Relaxed structures from a DFT study of the coincidence interface of Mo(110) with Al-terminated α-Al2O3(0001)

They can include metastable forms and reference structures, such as a clean host or a free molecule. Learned potentials proposed many of the starting structures, and made any amorphous part.

A slab (Al32Mo47O48), relaxed in r2SCAN with the first 127 atoms held:
127
Lattice="6.3667 5.1451 0 -5.4572 7.7176 0 0 0 29.8344" pbc="T T F"
Mo 2.889 5.462 6.405
Mo -1.66 10.63 6.402
Mo -1.656 2.898 6.414
Mo 1.074 2.9 6.415
Mo -2.561 5.476 6.405
Mo 0.169 5.484 6.407
Mo 5.618 5.461 6.407
Mo -3.474 8.045 6.408
Mo 1.989 8.046 6.404
Mo -0.737 8.055 6.415
Mo 1.074 10.625 6.412
Mo 0.174 1.613 8.535
Mo -0.754 4.181 8.535
Mo 1.984 4.184 8.537
Mo 4.711 4.187 8.547
Mo -4.385 6.764 8.537
Mo -1.658 6.759 8.542
Mo 1.08 6.758 8.53
Mo 3.814 6.767 8.531
Mo -2.571 9.329 8.541
Mo 0.154 9.332 8.523
Mo 2.885 9.334 8.533
Mo -1.652 2.907 10.74
Mo 1.973 8.042 10.745
Mo 1.059 2.896 10.78
Mo -2.562 5.48 10.774
Mo 0.158 5.471 10.774
Mo 2.902 5.47 10.772
Mo 5.621 5.477 10.795
Mo -0.748 8.03 10.758
Mo -3.462 8.061 10.79
Mo -1.654 10.607 10.789
Mo 1.093 10.62 10.77
Mo 0.209 1.59 12.958
Mo -0.765 4.171 12.998
Mo 2.008 4.163 12.973
Mo -4.389 6.734 13.02
Mo -1.667 6.743 13.012
Mo 1.109 6.759 12.968
Mo 3.829 6.755 12.988
Mo -2.578 9.293 12.987
Mo 0.076 9.273 12.98
Mo 2.885 9.316 12.984
Mo 4.803 4.176 13.056
Mo 3.028 5.363 14.894
Mo 0.099 5.591 14.898
Mo 1.318 10.197 14.898
Al 1.364 3.116 15.394
Al -0.015 0.121 15.653
Al -2.583 3.92 15.746
Al -0.908 8.481 15.707
O 0.656 1.677 16.357
O 4.726 5.042 16.395
O 0.013 7.081 16.443
O 2.755 3.085 16.466
O 0.324 4.268 16.495
O -1.938 5.445 16.473
O 4.546 7.715 16.54
O -2.447 8.224 16.502
O 2.118 8.994 16.509
O -0.176 9.953 16.513
O 1.782 11.615 16.464
O 2.513 6.209 16.572
Al 4.229 3.524 17.346
Al -2.977 6.722 17.319
Al 1.532 7.43 17.384
Al -0.34 2.84 17.459
Al 3.951 6.299 17.703
Al -3.248 9.435 17.698
Al -0.577 5.588 17.784
Al 1.23 10.13 17.815
O -0.847 1.442 18.644
O 3.427 4.673 18.626
O -3.856 7.886 18.611
O 1.139 2.99 18.661
O -1.109 4.033 18.693
O -3.556 5.33 18.651
O 0.97 5.968 18.66
O -1.578 6.882 18.671
O 2.951 7.563 18.696
O 0.694 8.539 18.653
O -1.731 9.822 18.663
O 0.224 11.415 18.652
Al 0.012 0.069 19.51
Al -2.723 3.929 19.539
Al 1.828 4.554 19.478
Al -0.906 8.425 19.522
Al -0.232 2.815 20.004
Al -2.973 6.676 19.955
Al 1.58 7.308 19.983
Al -1.159 11.18 19.959
O 0.605 1.424 20.847
O 0.44 4.346 20.832
O 4.982 4.989 20.832
O 2.427 5.932 20.849
O -2.296 8.202 20.83
O 2.251 8.85 20.847
O -0.304 9.799 20.849
O -1.82 2.704 20.886
O 2.722 3.346 20.864
O -2.129 5.295 20.857
O -4.553 6.565 20.86
O -0.005 7.21 20.876
Al 2.143 1.744 21.857
Al -0.587 5.603 21.864
Al 3.961 6.244 21.864
Al 1.231 10.106 21.866
Al -2.705 3.864 22.136
Al 1.848 4.51 22.106
Al -5.432 7.723 22.116
Al -0.883 8.367 22.122
O 1.339 3.005 22.986
O -1.199 4.205 23.031
O 3.347 4.846 23.02
O 0.872 5.724 23.007
O 5.42 6.37 23.012
O -1.387 6.864 22.998
O 3.157 7.504 23.005
O -3.929 8.063 23.017
O 0.618 8.706 23.029
O -1.859 9.585 23.007
O 2.687 10.231 23.018
O 0.431 11.366 22.993
Al -0.314 2.779 23.185
Al 4.232 3.422 23.163
Al -3.043 6.64 23.17
Al 1.501 7.279 23.18

A slab (Al32Mo48O48), relaxed in r2SCAN with the first 128 atoms held:
128
Lattice="6.3667 5.1451 0 -5.4572 7.7176 0 0 0 29.752" pbc="T T F"
Mo 3.966 4.628 6.247
Mo -0.575 9.764 6.244
Mo 2.149 2.047 6.237
Mo -0.569 2.066 6.238
Mo -1.48 4.629 6.238
Mo 1.236 4.626 6.241
Mo -2.39 7.214 6.24
Mo 0.327 7.195 6.24
Mo 3.06 7.202 6.245
Mo 2.153 9.779 6.25
Mo 1.239 12.357 6.244
Mo 0.335 3.344 8.362
Mo 3.069 3.351 8.365
Mo -3.313 5.905 8.363
Mo -0.578 5.912 8.363
Mo 2.15 5.923 8.37
Mo 4.869 5.908 8.377
Mo -4.221 8.485 8.363
Mo -1.485 8.488 8.369
Mo 1.249 8.494 8.375
Mo 3.975 8.484 8.366
Mo 0.328 11.062 8.363
Mo -0.603 2.054 10.602
Mo 2.152 2.058 10.599
Mo -1.489 4.633 10.599
Mo 1.273 4.634 10.604
Mo 3.972 4.638 10.586
Mo -2.399 7.2 10.602
Mo 0.343 7.207 10.612
Mo 3.06 7.206 10.627
Mo -0.578 9.789 10.625
Mo 2.146 9.765 10.572
Mo 1.235 12.328 10.613
Mo 0.394 3.398 12.766
Mo -3.323 5.879 12.839
Mo -0.601 5.891 12.794
Mo 2.13 5.923 12.837
Mo -4.303 8.45 12.781
Mo -1.487 8.486 12.801
Mo 0.313 11.087 12.783
Mo 3.077 3.371 12.909
Mo 4.861 5.951 12.883
Mo 1.239 8.483 12.894
Mo 3.968 8.483 12.853
Mo 2.076 1.899 14.761
Mo -0.539 2.488 14.779
Mo 0.283 7.067 14.786
Mo -2.417 7.206 14.775
Al -0.511 9.658 15.236
Al 1.852 4.524 15.517
Al 0.8 12.646 15.528
Al 3.397 8.85 15.65
O -3.919 7.793 16.35
O 0.15 11.104 16.297
O 1.098 2.873 16.384
O -1.269 3.784 16.402
O 0.837 5.747 16.38
O 0.517 8.515 16.372
O -1.944 9.694 16.381
O 2.667 10.253 16.443
O 3.309 4.606 16.487
O 5.46 6.317 16.455
O -1.642 6.581 16.495
O 2.845 7.369 16.486
Al -0.682 5.333 17.3
Al 3.84 6.101 17.298
Al -3.368 9.27 17.438
Al 1.172 9.941 17.355
Al 4.116 3.397 17.632
Al -3.087 6.475 17.648
Al -0.398 2.652 17.712
Al 1.425 7.202 17.66
O 0.639 1.402 18.614
O 2.602 2.963 18.616
O 0.17 4.232 18.558
O 4.715 4.914 18.582
O -2.095 5.217 18.623
O 2.428 5.918 18.629
O -0.113 6.816 18.592
O 4.43 7.463 18.621
O -2.567 8.097 18.588
O 1.951 8.772 18.612
O -0.302 9.8 18.578
O 1.696 11.354 18.571
Al -0.955 8.228 19.415
Al 1.759 4.38 19.452
Al 3.568 8.857 19.469
Al 0.845 12.722 19.459
Al -0.727 5.485 19.911
Al 3.828 6.116 19.907
Al 1.088 9.98 19.919
Al -3.447 9.338 19.965
O 1.155 3.002 20.8
O -1.396 3.947 20.786
O 3.149 4.588 20.778
O 0.854 5.577 20.811
O 5.41 6.228 20.819
O -1.572 6.86 20.789
O 2.982 7.502 20.798
O -4.128 7.805 20.78
O 0.414 8.45 20.764
O -1.862 9.451 20.815
O 2.674 10.091 20.816
O 0.254 11.364 20.789
Al -0.379 2.691 21.815
Al -3.105 6.546 21.805
Al 1.44 7.191 21.797
Al -1.286 11.051 21.805
Al -0.993 8.286 22.047
Al 1.736 4.424 22.063
Al 3.558 8.929 22.068
Al 0.83 12.79 22.068
O 0.429 1.429 22.945
O -2.304 5.289 22.941
O 2.24 5.93 22.933
O -0.017 7.07 22.941
O -0.483 9.788 22.932
O 2.713 3.207 22.956
O 0.237 4.087 22.975
O 4.783 4.73 22.967
O 4.531 7.709 22.96
O -2.492 7.949 22.963
O 2.053 8.588 22.964
O 1.803 11.57 22.955
Al -0.647 5.515 23.108
Al 3.895 6.155 23.11
Al -3.375 9.372 23.144
Al 1.17 10.015 23.118

A slab (Al32Mo48O48), relaxed in r2SCAN with the first 128 atoms held:
128
Lattice="6.3667 5.1451 0 -5.4572 7.7176 0 0 0 29.752" pbc="T T F"
Mo 3.899 4.915 6.279
Mo -0.644 10.056 6.275
Mo 2.075 2.333 6.267
Mo -0.636 2.351 6.269
Mo -1.546 4.92 6.269
Mo 1.17 4.916 6.27
Mo -5.201 7.499 6.274
Mo -2.46 7.502 6.267
Mo 0.259 7.489 6.269
Mo 2.996 7.492 6.277
Mo 2.086 10.07 6.28
Mo 1.171 1.059 8.397
Mo -2.459 3.625 8.399
Mo 0.268 3.633 8.391
Mo 3.003 3.642 8.395
Mo -3.383 6.197 8.392
Mo -0.647 6.205 8.39
Mo 2.08 6.211 8.398
Mo 4.805 6.199 8.409
Mo -1.553 8.781 8.393
Mo 1.183 8.782 8.405
Mo 0.266 11.351 8.397
Mo 2.084 2.346 10.63
Mo -1.567 4.919 10.62
Mo 1.183 4.918 10.62
Mo 3.908 4.926 10.61
Mo -2.461 7.487 10.628
Mo 0.277 7.506 10.63
Mo 2.079 10.052 10.614
Mo -0.657 2.335 10.651
Mo -5.2 7.474 10.657
Mo 2.999 7.494 10.657
Mo -0.642 10.072 10.651
Mo 1.173 1.057 12.847
Mo 0.308 3.676 12.813
Mo -0.711 6.149 12.801
Mo 2.058 6.226 12.835
Mo -1.534 8.771 12.825
Mo 0.284 11.358 12.832
Mo -2.465 3.601 12.887
Mo 3.029 3.684 12.886
Mo -3.401 6.176 12.891
Mo 1.174 8.737 12.943
Mo 4.842 6.231 12.952
Mo 2.117 2.355 14.787
Mo -2.474 7.479 14.829
Mo -0.459 2.617 14.854
Mo 0.066 7.139 14.872
Al -0.461 9.738 15.273
Al 2.379 5.57 15.389
Al 0.839 12.667 15.577
Al 3.439 8.847 15.66
O 0.872 5.848 16.385
O -1.589 6.578 16.433
O 2.91 7.231 16.423
O -3.904 7.7 16.449
O 0.57 8.533 16.422
O -1.929 9.734 16.399
O 0.183 11.12 16.364
O 1.05 2.714 16.499
O -1.248 3.789 16.466
O 3.362 4.651 16.512
O 5.478 6.305 16.482
O 2.706 10.198 16.51
Al -0.62 5.335 17.304
Al 3.957 6.083 17.439
Al -3.367 9.227 17.445
Al 1.203 9.942 17.411
Al 4.124 3.389 17.662
Al -3.052 6.449 17.655
Al 1.447 7.198 17.702
Al -0.326 2.645 17.761
O 0.214 4.246 18.592
O -2.048 5.219 18.64
O -0.086 6.814 18.621
O -2.524 8.082 18.603
O 2.003 8.736 18.634
O -0.268 9.789 18.624
O 1.739 11.322 18.632
O 0.666 1.368 18.693
O 2.628 2.952 18.65
O 4.753 4.889 18.651
O 2.477 5.921 18.674
O 4.475 7.457 18.657
Al -0.928 8.222 19.45
Al 1.798 4.37 19.484
Al 3.612 8.861 19.503
Al 0.893 12.696 19.518
Al -0.685 5.48 19.934
Al 3.86 6.106 19.99
Al -3.415 9.329 19.994
Al 1.121 9.969 19.964
O 1.191 2.993 20.842
O -1.357 3.938 20.817
O 3.185 4.575 20.824
O 0.893 5.572 20.848
O -1.535 6.849 20.824
O 3.02 7.497 20.843
O -4.088 7.791 20.833
O 0.452 8.438 20.8
O 2.713 10.075 20.848
O 0.291 11.351 20.844
O 5.442 6.217 20.881
O -1.829 9.438 20.852
Al -3.068 6.534 21.844
Al 1.476 7.181 21.839
Al -0.341 2.681 21.859
Al -1.25 11.038 21.852
Al 1.772 4.413 22.102
Al -0.958 8.273 22.082
Al 3.594 8.918 22.105
Al 0.868 12.779 22.126
O 0.466 1.42 22.997
O -1.8 2.557 23.004
O 2.749 3.196 22.998
O 0.273 4.079 23.014
O 4.819 4.718 23.022
O -2.268 5.277 22.976
O 2.28 5.92 22.973
O -4.524 6.409 23.003
O 0.02 7.06 22.98
O -2.453 7.935 23.004
O 2.089 8.579 23.004
O -0.449 9.773 22.973
Al -0.612 5.506 23.141
Al 3.934 6.146 23.166
Al -3.335 9.359 23.182
Al 1.203 10.002 23.167

A slab (Al32Mo48O48), relaxed in r2SCAN with the first 128 atoms held:
128
Lattice="6.3667 5.1451 0 -5.4572 7.7176 0 0 0 29.8344" pbc="T T F"
Mo 4.534 6.022 6.256
Mo -0.018 11.16 6.267
Mo -3.658 6.02 6.246
Mo 0.894 0.864 6.258
Mo 2.711 3.444 6.255
Mo -0.009 3.45 6.26
Mo -0.929 6.032 6.264
Mo 1.805 6.022 6.258
Mo -1.835 8.586 6.261
Mo 0.889 8.599 6.251
Mo 3.621 8.607 6.26
Mo -0.925 2.165 8.357
Mo 1.815 2.161 8.389
Mo -1.847 4.741 8.378
Mo 0.896 4.74 8.381
Mo 3.617 4.732 8.39
Mo -2.736 7.31 8.403
Mo -0.019 7.314 8.39
Mo 2.7 7.315 8.379
Mo -0.92 9.878 8.386
Mo 1.796 9.886 8.395
Mo 0.906 12.449 8.378
Mo 0.895 0.882 10.616
Mo 2.723 3.434 10.636
Mo -0.011 3.458 10.57
Mo -0.901 6.02 10.632
Mo 1.796 6.043 10.642
Mo 4.516 5.99 10.567
Mo 3.611 8.602 10.597
Mo -0.023 11.166 10.641
Mo -3.644 6.019 10.656
Mo -1.833 8.576 10.653
Mo 0.897 8.624 10.651
Mo -0.997 2.152 12.651
Mo 2.647 7.29 12.836
Mo 0.995 12.506 12.846
Mo 1.887 2.152 12.873
Mo 0.922 4.647 12.875
Mo -1.887 4.708 12.882
Mo 3.605 4.747 12.869
Mo -0.017 7.313 12.862
Mo -2.663 7.358 12.883
Mo 1.831 9.883 12.868
Mo -0.851 9.965 12.921
Mo -0.06 2.98 14.696
Mo -0.542 5.775 14.806
Mo 4.472 6.047 14.862
Mo 0.115 11.484 14.883
Al -4.147 8.089 15.318
Al -2.727 4.072 15.538
Al -0.872 8.542 15.535
Al 2.083 4.565 15.61
O -1.676 2.687 16.227
O -4.476 6.506 16.312
O -2.523 8.252 16.34
O 0.718 1.732 16.395
O 0.375 4.456 16.417
O 2.658 6.126 16.395
O 0.002 7.133 16.395
O 2.781 3.238 16.537
O -1.96 5.481 16.468
O 2.166 8.931 16.451
O -0.206 9.981 16.457
O 4.844 4.99 16.601
Al 1.609 7.415 17.227
Al -2.988 6.729 17.339
Al -0.279 2.876 17.42
Al 4.272 3.48 17.445
Al 2.186 1.832 17.627
Al 1.301 10.118 17.594
Al -0.542 5.644 17.721
Al 3.966 6.154 17.793
O -0.831 1.481 18.612
O -1.099 4.051 18.594
O -3.54 5.355 18.585
O 1.031 5.964 18.58
O -1.556 6.917 18.613
O 3.016 7.527 18.592
O -3.821 7.924 18.566
O 0.743 8.527 18.569
O -1.733 9.81 18.632
O 0.273 11.367 18.642
O 1.147 3.041 18.65
O 3.449 4.653 18.709
Al 0.048 0.056 19.439
Al -2.709 3.945 19.444
Al 1.83 4.569 19.501
Al -0.854 8.438 19.457
Al -2.941 6.699 19.923
Al 1.602 7.325 19.883
Al -0.216 2.811 19.97
Al -1.124 11.177 19.977
O 0.634 1.434 20.812
O -1.803 2.709 20.824
O 0.456 4.35 20.802
O 5.015 4.999 20.796
O -2.095 5.302 20.787
O 2.437 5.949 20.812
O -4.519 6.577 20.82
O 0.027 7.212 20.812
O -2.264 8.212 20.795
O 2.284 8.856 20.763
O -0.275 9.791 20.811
O 2.745 3.344 20.868
Al -0.563 5.613 21.814
Al 3.983 6.251 21.82
Al -3.289 9.465 21.834
Al 1.263 10.111 21.806
Al -2.675 3.869 22.057
Al 1.868 4.508 22.103
Al -5.404 7.735 22.069
Al -0.856 8.375 22.069
O -1.362 6.87 22.942
O 3.186 7.516 22.944
O 2.719 10.234 22.948
O 0.458 11.371 22.941
O 1.356 3.007 22.976
O -1.179 4.211 22.971
O 3.375 4.854 22.993
O 0.89 5.732 22.973
O 5.443 6.377 22.969
O -3.905 8.068 22.985
O 0.65 8.713 22.967
O -1.827 9.589 22.979
Al -3.017 6.643 23.119
Al 1.531 7.286 23.105
Al -1.195 11.145 23.145
Al -0.299 2.786 23.16

A slab (Al32Mo49O48), relaxed in r2SCAN with the first 129 atoms held:
129
Lattice="6.3667 5.1451 0 -5.4572 7.7176 0 0 0 29.75" pbc="T T F"
Mo 3.837 5.131 6.265
Mo -0.716 10.278 6.261
Mo -0.699 2.564 6.258
Mo 2.012 2.551 6.256
Mo -1.611 5.134 6.261
Mo 1.108 5.122 6.258
Mo -5.265 7.715 6.259
Mo -2.535 7.716 6.255
Mo 0.197 7.7 6.262
Mo 2.938 7.706 6.269
Mo 2.024 10.289 6.272
Mo 1.106 1.28 8.395
Mo -2.521 3.835 8.386
Mo 0.207 3.845 8.386
Mo 2.936 3.857 8.388
Mo -3.447 6.413 8.377
Mo -0.71 6.422 8.373
Mo 2.021 6.423 8.39
Mo 4.743 6.414 8.399
Mo -1.619 9 8.382
Mo 1.114 8.996 8.389
Mo 0.2 11.571 8.392
Mo 2.028 2.565 10.64
Mo -1.63 5.118 10.609
Mo 1.123 5.132 10.628
Mo 3.839 5.142 10.616
Mo -5.269 7.7 10.63
Mo -2.534 7.703 10.614
Mo 0.223 7.721 10.599
Mo 2.935 7.696 10.642
Mo -0.712 10.287 10.618
Mo 2.019 10.272 10.61
Mo -0.712 2.554 10.673
Mo -0.747 6.374 12.735
Mo -1.586 8.959 12.786
Mo 0.247 11.588 12.834
Mo 1.128 1.257 12.873
Mo -2.563 3.822 12.873
Mo 0.248 3.899 12.864
Mo 2.972 3.893 12.9
Mo -3.469 6.401 12.887
Mo 4.791 6.431 12.933
Mo 2.029 6.459 12.89
Mo 1.093 8.953 12.882
Mo 2.077 2.527 14.801
Mo -0.545 2.724 14.928
Mo 0.052 7.191 14.948
Mo -2.432 7.72 14.89
Mo -1.717 5.036 14.958
Al -0.581 10.143 15.01
Al 2.436 5.49 15.411
Al 2.546 8.532 15.37
Al 0.948 12.652 15.519
O -1.853 9.676 16.345
O 0.966 5.837 16.446
O 3.047 7.116 16.425
O 0.948 8.418 16.444
O 2.86 10.092 16.395
O 0.281 11.079 16.391
O -0.778 1.135 16.46
O -1.499 6.558 16.479
O -3.825 7.664 16.51
O 1.147 2.683 16.582
O -1.055 3.875 16.607
O 3.458 4.582 16.552
Al 4.104 6.029 17.43
Al 1.328 9.917 17.394
Al -0.435 5.362 17.472
Al -3.266 9.203 17.462
Al -2.941 6.435 17.702
Al -1.202 11.054 17.682
Al -0.203 2.647 17.81
Al 1.627 7.147 17.759
O -2.393 8.05 18.619
O -0.132 9.724 18.613
O 1.868 11.272 18.63
O 0.787 1.339 18.738
O 2.769 2.909 18.688
O 0.355 4.226 18.711
O 4.889 4.849 18.669
O -1.919 5.223 18.702
O 2.62 5.88 18.721
O 0.06 6.795 18.669
O 4.604 7.422 18.684
O 2.158 8.723 18.667
Al 1.958 4.33 19.54
Al -0.803 8.195 19.488
Al 3.757 8.834 19.529
Al 1.024 12.657 19.536
Al -0.542 5.44 20.025
Al 4.003 6.08 20.011
Al -3.287 9.294 20.022
Al 1.269 9.915 19.977
O 0.591 8.402 20.832
O 1.338 2.957 20.896
O -1.22 3.901 20.864
O 3.328 4.544 20.863
O 1.038 5.549 20.917
O 5.58 6.183 20.914
O -1.397 6.82 20.868
O 3.16 7.463 20.882
O -3.951 7.747 20.854
O -1.691 9.398 20.873
O 2.851 10.044 20.887
O 0.431 11.306 20.851
Al -0.2 2.646 21.903
Al -2.931 6.498 21.881
Al 1.619 7.145 21.886
Al -1.109 11.001 21.876
Al -2.633 3.736 22.142
Al -5.358 7.599 22.145
Al -0.818 8.235 22.117
Al 1.915 4.383 22.157
O 0.605 1.38 23.03
O -1.658 2.522 23.046
O 2.895 3.16 23.037
O 4.964 4.678 23.044
O -2.126 5.243 23.015
O 2.425 5.887 23.028
O -4.388 6.376 23.031
O 0.158 7.027 23.028
O -2.316 7.902 23.037
O 2.229 8.544 23.043
O -0.31 9.739 22.997
O 0.414 4.045 23.067
Al -0.472 5.473 23.206
Al 4.082 6.107 23.196
Al -3.197 9.326 23.216
Al 1.343 9.968 23.186

A slab (Al32Mo49O48), relaxed in r2SCAN with the first 129 atoms held:
129
Lattice="6.3667 5.1451 0 -5.4572 7.7176 0 0 0 29.8344" pbc="T T F"
Mo 4.26 5.125 6.281
Mo -0.291 10.264 6.275
Mo 2.433 2.545 6.273
Mo -0.294 2.555 6.272
Mo -1.213 5.108 6.274
Mo 1.529 5.111 6.277
Mo -4.832 7.696 6.27
Mo -2.119 7.693 6.272
Mo 0.612 7.68 6.282
Mo 3.335 7.703 6.278
Mo 2.438 10.26 6.271
Mo 1.521 1.261 8.393
Mo -2.116 3.836 8.405
Mo 0.618 3.84 8.404
Mo 3.353 3.838 8.408
Mo -3.01 6.406 8.396
Mo -0.282 6.414 8.395
Mo 2.437 6.406 8.407
Mo 5.153 6.405 8.388
Mo -1.204 8.978 8.397
Mo 1.519 8.976 8.409
Mo 0.625 11.544 8.397
Mo 2.466 2.544 10.627
Mo -0.303 2.554 10.638
Mo 1.523 5.135 10.646
Mo 4.265 5.114 10.619
Mo -4.852 7.702 10.588
Mo -2.105 7.68 10.625
Mo 0.605 7.704 10.626
Mo -1.207 5.12 10.664
Mo 3.336 7.679 10.656
Mo 2.429 10.248 10.659
Mo -0.293 10.266 10.652
Mo 1.46 1.235 12.784
Mo 2.421 6.398 12.84
Mo 0.734 11.627 12.81
Mo -2.124 3.821 12.868
Mo 0.666 3.836 12.85
Mo 3.278 3.835 12.891
Mo -0.263 6.398 12.883
Mo 5.114 6.395 12.934
Mo -2.965 6.464 12.905
Mo -1.182 8.958 12.912
Mo 1.555 8.994 12.947
Mo -0.493 10.605 14.602
Mo -0.294 2.648 14.839
Mo 2.28 1.98 14.914
Mo -1.182 5.06 14.86
Mo 2.581 10.414 14.932
Al 3.13 7.729 15.331
Al 1.854 4.65 15.623
Al 6.291 5.128 15.638
Al -0.851 8.306 15.793
O 2.489 6.201 16.414
O 0.643 1.575 16.479
O 0.194 4.371 16.5
O 4.579 7.605 16.47
O 2.066 8.795 16.507
O 2.629 3.278 16.637
O 4.787 4.938 16.585
O -2.149 5.569 16.572
O -0.051 6.98 16.579
O -2.496 8.339 16.557
O -0.28 9.905 16.629
O 1.779 11.565 16.551
Al -0.375 2.877 17.539
Al 4.223 3.501 17.509
Al -3.072 6.805 17.47
Al 1.461 7.345 17.469
Al 3.962 6.197 17.71
Al 2.113 1.785 17.845
Al -0.661 5.641 17.779
Al 1.225 10.073 17.758
O -0.886 1.46 18.715
O 1.07 3.027 18.747
O -1.184 4.045 18.704
O 3.38 4.68 18.725
O -3.625 5.329 18.728
O 0.927 5.937 18.706
O 2.925 7.493 18.703
O -3.911 7.921 18.708
O 0.66 8.515 18.725
O -1.649 6.913 18.754
O -1.807 9.829 18.771
O 0.198 11.361 18.763
Al 3.576 9.053 19.542
Al 1.782 4.571 19.586
Al 6.317 5.196 19.577
Al -0.942 8.426 19.604
Al 1.535 7.303 20.038
Al -0.293 2.807 20.083
Al 4.262 3.451 20.067
Al -3.018 6.656 20.056
O 0.556 1.425 20.929
O -1.879 2.692 20.935
O 0.386 4.339 20.908
O 4.936 4.985 20.91
O -2.169 5.281 20.922
O 2.371 5.925 20.922
O -4.598 6.562 20.95
O -0.049 7.199 20.946
O -2.344 8.194 20.922
O 2.208 8.836 20.891
O -0.354 9.782 20.938
O 2.673 3.343 20.953
Al 2.094 1.735 21.946
Al -0.635 5.596 21.936
Al 3.912 6.239 21.932
Al 1.186 10.095 21.934
Al 1.796 4.499 22.197
Al 6.346 5.145 22.195
Al -0.932 8.358 22.204
Al 3.62 9.002 22.172
O 1.288 2.997 23.076
O -1.249 4.193 23.091
O 3.3 4.84 23.098
O 0.822 5.718 23.086
O 5.369 6.364 23.085
O -1.437 6.853 23.074
O 3.112 7.501 23.058
O -3.979 8.055 23.106
O 0.573 8.698 23.1
O -1.906 9.579 23.096
O 2.644 10.216 23.073
O 0.384 11.358 23.07
Al -3.094 6.627 23.242
Al 1.458 7.272 23.242
Al -0.366 2.771 23.27
Al 4.186 3.416 23.258

A slab (Al32Mo49O48), relaxed in r2SCAN with the first 129 atoms held:
129
Lattice="6.3667 5.1451 0 -5.4572 7.7176 0 0 0 29.8344" pbc="T T F"
Mo 4.015 5.676 6.257
Mo -0.525 10.815 6.257
Mo 0.381 0.526 6.247
Mo 2.199 3.103 6.247
Mo 1.279 5.686 6.249
Mo -2.353 8.241 6.249
Mo 2.195 10.821 6.249
Mo -0.535 3.112 6.251
Mo -1.445 5.684 6.251
Mo 0.372 8.249 6.252
Mo 3.094 8.265 6.254
Mo 1.293 1.813 8.363
Mo -2.372 4.402 8.385
Mo 0.373 4.406 8.372
Mo 3.104 4.395 8.372
Mo -3.25 6.955 8.388
Mo -0.532 6.967 8.386
Mo 2.187 6.976 8.382
Mo 4.917 6.972 8.352
Mo -1.428 9.531 8.375
Mo 1.283 9.538 8.403
Mo 0.389 12.1 8.385
Mo -0.542 3.122 10.546
Mo 2.207 3.095 10.549
Mo 0.362 0.505 10.556
Mo 1.277 5.711 10.638
Mo 3.99 5.668 10.576
Mo -2.331 8.218 10.623
Mo 3.106 8.264 10.643
Mo -0.54 10.823 10.632
Mo -1.425 5.677 10.656
Mo 0.411 8.274 10.656
Mo 2.208 10.815 10.711
Mo 1.315 1.741 12.631
Mo 4.929 6.991 12.662
Mo 0.444 4.333 12.827
Mo 3.049 4.34 12.816
Mo -1.379 9.518 12.844
Mo 2.175 6.908 12.941
Mo -0.509 7.002 12.869
Mo 1.323 9.571 12.9
Mo 0.393 12.168 12.915
Mo -2.355 4.431 12.966
Mo -3.233 7 12.969
Mo -0.359 2.813 14.735
Mo -0.944 11.266 14.816
Mo 2.161 2.038 14.935
Mo -0.804 5.601 14.887
Mo 4.053 6.138 14.9
Al -0.878 8.465 15.646
Al 1.789 4.636 15.682
Al -5.303 7.743 15.666
Al 3.447 9.195 15.667
O 4.5 7.769 16.404
O 0.614 1.649 16.515
O 2.49 6.101 16.534
O -0.107 7.04 16.483
O -2.52 8.366 16.521
O -0.347 9.995 16.542
O 0.204 4.425 16.59
O 4.808 4.996 16.631
O -2.118 5.462 16.596
O 1.987 8.895 16.566
O 1.789 11.596 16.595
O 2.632 3.29 16.664
Al -3.065 6.795 17.415
Al 1.452 7.397 17.378
Al -0.394 2.894 17.523
Al 4.195 3.49 17.585
Al 1.214 10.158 17.674
Al -0.666 5.632 17.831
Al 2.088 1.785 17.858
Al 3.861 6.207 17.862
O -0.93 1.473 18.705
O -1.212 4.038 18.732
O -3.643 5.349 18.735
O 0.905 5.967 18.713
O -1.664 6.924 18.724
O 2.893 7.528 18.716
O -3.917 7.937 18.718
O 0.617 8.531 18.687
O 1.043 3.036 18.765
O 3.35 4.677 18.778
O -1.832 9.842 18.782
O 0.163 11.384 18.77
Al 1.735 4.582 19.611
Al 6.305 5.211 19.58
Al -0.958 8.438 19.588
Al 3.535 9.089 19.566
Al -3.052 6.678 20.03
Al 1.489 7.329 20.01
Al -0.333 2.827 20.085
Al 4.235 3.466 20.107
O 0.519 1.442 20.927
O -1.913 2.706 20.947
O 0.351 4.355 20.918
O 4.906 5.006 20.917
O -2.202 5.303 20.922
O 2.334 5.948 20.926
O -4.629 6.583 20.949
O -0.082 7.216 20.94
O -2.372 8.211 20.913
O 2.171 8.852 20.896
O -0.38 9.796 20.941
O 2.638 3.357 20.97
Al 2.06 1.75 21.946
Al -0.67 5.615 21.939
Al 3.874 6.257 21.941
Al 1.155 10.112 21.936
Al 1.761 4.513 22.214
Al 6.311 5.164 22.198
Al -0.965 8.378 22.196
Al 3.584 9.017 22.183
O 1.251 3.01 23.083
O -1.284 4.212 23.096
O 3.267 4.855 23.108
O 0.786 5.735 23.09
O 5.334 6.38 23.092
O -1.468 6.873 23.07
O 3.077 7.517 23.068
O -4.011 8.074 23.102
O 0.538 8.716 23.099
O -1.939 9.596 23.095
O 2.61 10.235 23.075
O 0.349 11.375 23.069
Al -3.125 6.646 23.227
Al 1.421 7.29 23.234
Al -0.403 2.788 23.277
Al 4.154 3.43 23.276
